Relaxed structures: CaP3

The outermost plane of P on both faces of a (110) film of CaP3 was replaced by As or Sb. The film has 16 atoms in its cell. They relaxed, at the in-plane lattice that an earlier step gave it.

A (110) film of CaP3, about 11 Å thick, relaxed in PBEsol:
16
Lattice="5.441 -0.0001 0 -1.6658 5.328 0 0 0 22.5389" pbc="T T F"
P 3.752 2.215 6.591
Ca 2.447 4.702 7.011
P 1.462 0.356 7.901
P 1.099 2.43 8.567
P 4.306 2.475 8.635
P 4.008 4.54 9.378
Ca 3.021 0.357 10.372
P 1.514 2.758 10.726
P 0.152 1.398 11.813
Ca 4.086 3.799 12.167
P 1.433 4.944 13.161
P 2.801 1.681 13.903
P 0.567 1.725 13.971
P 0.204 3.8 14.638
Ca 2.994 4.781 15.528
P 3.354 1.941 15.948

A (110) film of CaP3, about 11 Å thick, with As for the outermost P, relaxed in PBEsol:
16
Lattice="5.441 -0.0001 0 -1.6658 5.328 0 0 0 22.3615" pbc="T T F"
As 3.829 2.251 6.329
Ca 2.436 4.714 6.912
P 1.462 0.363 7.814
P 1.105 2.436 8.485
P 4.316 2.478 8.536
P 4.009 4.537 9.279
Ca 3.024 0.361 10.283
P 1.518 2.756 10.645
P 0.148 1.4 11.717
Ca 4.083 3.795 12.079
P 1.432 4.946 13.083
P 2.791 1.677 13.826
P 0.56 1.719 13.876
P 0.204 3.793 14.548
Ca 3.005 4.77 15.45
As 3.278 1.905 16.032

A (110) film of CaP3, about 11 Å thick, with Sb for the outermost P, relaxed in PBEsol:
16
Lattice="5.441 -0.0001 0 -1.6658 5.328 0 0 0 22.3615" pbc="T T F"
Sb 4.192 2.348 5.987
Ca 2.367 4.676 6.847
P 1.445 0.369 7.817
P 1.108 2.438 8.511
P 4.32 2.47 8.494
P 3.988 4.531 9.236
Ca 3.022 0.368 10.285
P 1.525 2.757 10.663
P 0.141 1.399 11.698
Ca 4.084 3.788 12.077
P 1.453 4.953 13.126
P 0.557 1.718 13.851
P 2.786 1.686 13.867
P 0.221 3.787 14.545
Ca 3.074 4.808 15.514
Sb 2.914 1.808 16.375
